Relaxed structures from a DFT study of an interstitial O2 molecule in amorphous In-Ga-Zn oxide (In:Ga:Zn = 2:3:1)

They can include metastable forms and reference structures, such as a clean host or a free molecule. Learned potentials proposed many of the starting structures, and made any amorphous part.

A periodic cell (Ga36In24O104Zn12, charge -2), relaxed in HSE06:
176
Lattice="13.1329 0 0 0 13.1329 0 0 0 13.1329" pbc="T T T"
In 2.408 3.424 0.037
O 12.603 8.749 0.189
O 9.485 3.693 0.28
Ga 5.022 9.288 0.331
O 3.931 2.088 0.356
Zn 11.953 10.515 0.361
Ga 3.968 12.255 0.419
Ga 9.898 1.871 0.478
O 0.41 0.113 0.648
In 7.4 3.685 0.616
In 7.52 7.181 0.58
O 11.566 5.462 0.71
O 10.333 11.494 0.716
Ga 12.734 1.711 0.871
Ga 7.09 13.107 0.867
O 3.678 5.152 1.009
In 8.295 10.275 0.989
O 2.072 10.651 1.117
O 8.182 1.45 1.208
Zn 2.7 6.802 1.163
O 6.546 8.87 1.314
O 4.812 10.929 1.301
O 0.72 3.054 1.391
In 12.421 7.207 1.443
O 11.111 1.027 1.631
O 3.792 8.407 1.611
Ga 9.99 4.888 1.701
O 9.134 6.605 1.804
O 3.336 0.025 1.896
O 5.873 3.155 1.951
Ga 4.429 1.61 2.06
O 0.978 6.129 2.119
O 7.391 11.751 2.065
O 6.142 6.328 2.177
O 12.5 10.998 2.332
Ga 11.011 12.282 2.3
In 1.364 12.411 2.262
O 5.944 0.626 2.512
O 8.306 4.189 2.585
Zn 13.046 4.371 2.626
Ga 2.824 9.757 2.566
In 4.657 4.691 2.812
O 9.167 9.713 2.767
Zn 5.271 7.94 2.908
O 11.142 4.418 3.073
O 3.607 2.782 3.226
O 11.714 7.875 3.243
Zn 9.8 7.981 3.185
O 1.385 8.666 3.197
In 5.553 11.707 3.161
In 7.328 2.177 3.25
O 9.602 12.399 3.551
In 7.576 5.871 3.67
O 3.441 6.297 3.74
Ga 1.708 6.906 3.667
O 1.319 0.768 3.801
Ga 0.069 9.992 3.798
O 4.162 10.147 3.807
O 11.998 13.095 3.825
O 1.742 11.061 3.856
Ga 2.054 2.41 4.096
Ga 8.657 10.889 4.078
O 1.052 3.903 4.154
O 9.041 2.02 4.302
O 5.863 4.906 4.48
Ga 10.281 0.705 4.598
O 8.627 7.405 4.644
O 6.848 10.731 4.564
O 12.563 12.142 4.741
In 10.264 3.786 4.847
O 5.601 7.881 4.808
O 4.423 12.629 4.764
O 11.484 2.177 5.131
O 6.19 2.316 5.101
O 0.753 6.558 5.143
Zn 12.127 7.439 5.13
Ga 3.241 11.232 5.143
Ga 0.927 0.042 5.445
O 12.422 9.52 5.407
O 8.42 4.674 5.451
Ga 5.796 9.544 5.548
In 4.538 6.174 5.648
In 4.573 1.262 5.746
Ga 1.204 4.872 5.707
O 9.532 10.39 5.655
O 2.591 1.881 5.829
O 11.213 5.782 5.827
Ga 6.794 3.84 6.013
Zn 9.351 6.292 6.12
O 10.447 0.012 6.321
Zn 8.572 8.887 6.293
In 11.319 11.204 6.316
O 2.912 4.847 6.375
O 4.23 10.177 6.4
O 2.035 12.021 6.36
O 0.069 0.859 6.858
Ga 11.348 1.646 6.878
O 0.32 3.893 6.993
O 5.827 5.099 6.96
O 6.842 9.293 7.078
O 3.656 7.249 7.204
Zn 1.43 2.376 7.297
O 10.486 3.434 7.296
O 9.44 7.666 7.431
O 7.526 2.676 7.497
Ga 3.644 8.984 7.635
In 11.944 5.086 7.71
O 4.811 1.179 7.806
O 0.521 6.442 7.946
O 1.867 9.304 7.973
Zn 1.365 11.143 7.974
O 12.531 11.518 8.235
Ga 8.984 3.471 8.348
In 2.602 5.711 8.261
O 11.372 1.214 8.635
Ga 12.937 0.223 8.733
Ga 6.278 1.913 8.669
O 8.339 5.147 8.667
Ga 0.823 8.047 8.756
In 6.288 5.545 8.876
Ga 6.591 9.032 8.869
O 1.407 1.425 9.017
Ga 9.049 6.826 8.994
O 4.743 9.033 9.143
In 3.454 0.421 9.236
O 10.863 6.012 9.155
O 5.836 3.55 9.443
O 2.449 3.891 9.382
O 7.196 7.37 9.367
O 12.535 8.782 9.634
O 2.116 11.994 9.575
O 4.37 5.857 9.681
O 4.781 11.984 9.812
O 7.047 0.721 9.909
O 1.996 7.05 9.948
O 9.29 2.767 10.03
O 7.517 10.146 10.037
Ga 4.156 3.814 10.136
O 12.518 3.502 10.229
Ga 11.489 7.381 10.203
Zn 12.115 10.731 10.208
Ga 1.146 2.875 10.274
O 9.743 7.907 10.385
O 4.163 1.858 10.54
O 12.508 0.129 10.586
In 11.187 1.851 10.578
In 3.902 7.831 10.655
Ga 3.506 11.007 10.733
O 10.28 10.752 10.916
Ga 8.09 1.76 10.986
Ga 8.978 9.45 10.992
O 2.579 9.468 10.963
In 6.416 11.734 11.017
O 12.477 6.457 11.406
Ga 1.172 6.414 11.476
O 1.472 1.964 11.824
In 1.019 12.948 11.784
O 9.578 0.982 11.904
O 4.175 4.194 11.903
O 5.029 10.229 11.857
O 0.035 10.988 11.899
O 1.203 4.677 12.023
Ga 5.086 1.77 12.105
O 6.813 2.479 12.105
Zn 9.757 12.173 12.076
O 2.952 12.251 12.059
In 12.208 4.46 12.154
O 4.897 7.417 12.403
O 7.833 11.919 12.54
O 11.676 2.458 12.646
In 1.338 9.508 12.64
O 1.939 7.482 12.7
O 8.551 8.824 12.677
O 5.549 0.053 12.81
O 6.807 5.448 12.778
Ga 4.955 5.593 12.778

A periodic cell (Ga36In24O102Zn12), relaxed in r2SCAN:
174
Lattice="13.1329 0 0 0 13.1329 0 0 0 13.1329" pbc="T T T"
O 12.536 8.9 0.229
O 3.868 1.98 0.289
O 9.548 3.721 0.269
Ga 5.046 9.266 0.296
Ga 9.952 1.884 0.435
In 7.522 7.148 0.524
Ga 3.998 12.288 0.474
O 0.453 0.085 0.574
In 7.42 3.671 0.553
O 10.338 11.511 0.673
Ga 7.108 0.004 0.84
Ga 12.801 1.689 0.802
O 11.767 5.298 0.845
O 3.631 5.149 0.97
In 8.283 10.285 1.002
O 8.226 1.476 1.18
Zn 2.675 6.807 1.194
In 12.408 7.247 1.319
O 6.564 8.867 1.325
O 1.964 10.632 1.332
O 4.785 10.884 1.32
O 0.778 3.029 1.384
O 11.178 1.024 1.625
O 3.835 8.368 1.63
Ga 10.01 4.899 1.726
O 9.212 6.615 1.658
O 5.803 3.191 1.871
O 3.36 0.014 1.987
Ga 4.409 1.646 2.021
O 6.142 6.308 2.122
O 7.464 11.816 2.088
O 0.986 6.324 2.182
Ga 11.091 12.293 2.167
In 1.362 12.475 2.302
O 5.94 0.648 2.435
O 8.301 4.181 2.54
Zn 13.019 4.467 2.458
Ga 2.97 9.73 2.565
O 9.274 9.766 2.748
In 4.574 4.71 2.793
O 12.612 11.437 2.815
Zn 5.407 7.97 2.873
Zn 9.783 7.981 3.1
In 7.251 2.237 3.189
O 3.528 2.767 3.213
O 11.111 4.663 3.238
O 11.694 7.786 3.18
In 5.613 11.72 3.178
O 1.518 8.903 3.542
O 9.893 12.39 3.594
O 0.957 0.849 3.73
In 7.555 5.844 3.654
O 3.351 6.301 3.822
Ga 1.648 7.043 3.789
Ga 1.85 2.42 3.884
O 4.14 10.253 3.855
O 0.947 3.961 4.045
Ga 0.284 10.258 4.096
Ga 8.8 10.872 4.119
O 8.871 2.055 4.372
O 5.799 4.926 4.443
O 1.733 11.553 4.367
Zn 11.835 6.487 4.519
O 8.692 7.327 4.549
O 6.961 10.703 4.547
Ga 10.067 0.748 4.644
O 5.668 7.892 4.777
O 4.585 12.642 4.822
O 11.453 2.023 4.892
In 10.188 3.733 4.918
O 6.108 2.376 5.007
O 0.579 6.481 5.139
Ga 3.419 11.288 5.337
Ga 1.334 0.068 5.48
O 8.311 4.676 5.456
In 4.506 1.344 5.648
In 4.553 6.212 5.599
Ga 5.982 9.506 5.591
O 2.424 1.736 5.675
Ga 1.03 4.788 5.684
O 12.708 10.162 5.718
O 9.667 10.504 5.715
O 11.06 5.52 5.926
Ga 6.713 3.833 6.002
Zn 9.248 6.308 6.127
O 10.306 0.131 6.367
O 4.384 10.096 6.442
O 2.69 4.554 6.492
In 11.425 11.53 6.45
O 13.016 0.26 6.591
Zn 8.843 9.098 6.58
Ga 11.539 1.656 6.713
O 2.469 12.229 6.763
O 0.123 3.612 6.854
O 5.667 5.033 6.969
O 3.503 7.192 7.082
O 6.991 9.272 7.13
O 10.412 3.292 7.168
Zn 1.881 2.77 7.311
O 7.426 2.618 7.43
O 9.486 7.618 7.472
Ga 3.645 8.917 7.606
O 4.728 1.287 7.718
In 11.917 4.881 7.824
O 0.499 6.276 7.97
O 1.873 9.268 7.982
Zn 1.369 11.113 7.981
Ga 8.918 3.38 8.223
In 2.604 5.689 8.287
O 12.548 11.492 8.38
O 11.612 1.36 8.493
O 8.315 5.095 8.512
Ga 13.028 0.208 8.676
Ga 6.212 1.876 8.65
Ga 0.782 7.963 8.657
O 1.423 1.428 8.763
In 6.266 5.501 8.867
Ga 6.618 8.973 8.899
In 3.401 0.3 9.003
Ga 9.04 6.737 9.008
O 4.764 8.906 9.094
O 10.821 5.884 9.23
O 2.458 3.781 9.275
O 7.205 7.301 9.412
O 5.869 3.516 9.479
O 12.5 8.69 9.552
O 4.33 5.815 9.668
O 2.014 12.016 9.696
O 4.726 11.92 9.757
O 7.013 0.66 9.872
O 9.265 2.702 9.915
O 1.954 7.055 9.953
O 7.559 10.133 10.026
Ga 1.107 2.782 10.137
O 12.524 3.554 10.118
Ga 4.151 3.71 10.105
Zn 12.191 10.632 10.096
Ga 11.468 7.314 10.188
O 4.164 1.752 10.434
O 9.73 7.868 10.379
O 12.519 0.224 10.536
In 11.183 1.861 10.466
In 3.881 7.82 10.66
Ga 3.486 11 10.778
Ga 8.065 1.737 10.925
Ga 8.971 9.401 11.007
O 2.582 9.451 11.036
In 6.398 11.742 10.971
O 10.382 10.643 11.098
Ga 1.131 6.481 11.508
O 12.408 6.504 11.519
O 1.472 1.967 11.717
In 1.045 12.93 11.69
O 5.079 10.184 11.816
O 0.037 10.975 11.768
O 9.579 1.001 11.853
O 4.179 4.122 11.874
Ga 5.053 1.716 12.034
O 1.207 4.726 12
Zn 9.701 12.221 12.024
O 6.799 2.42 12.079
In 12.226 4.439 12.113
O 2.909 12.114 12.187
O 4.876 7.392 12.415
O 7.83 11.912 12.524
O 11.702 2.434 12.593
O 6.796 5.417 12.7
O 8.564 8.817 12.697
In 1.318 9.605 12.723
O 5.547 0.01 12.778
Ga 4.941 5.552 12.753
O 1.808 7.54 12.798
Zn 11.589 10.42 12.858
In 2.41 3.414 13.087
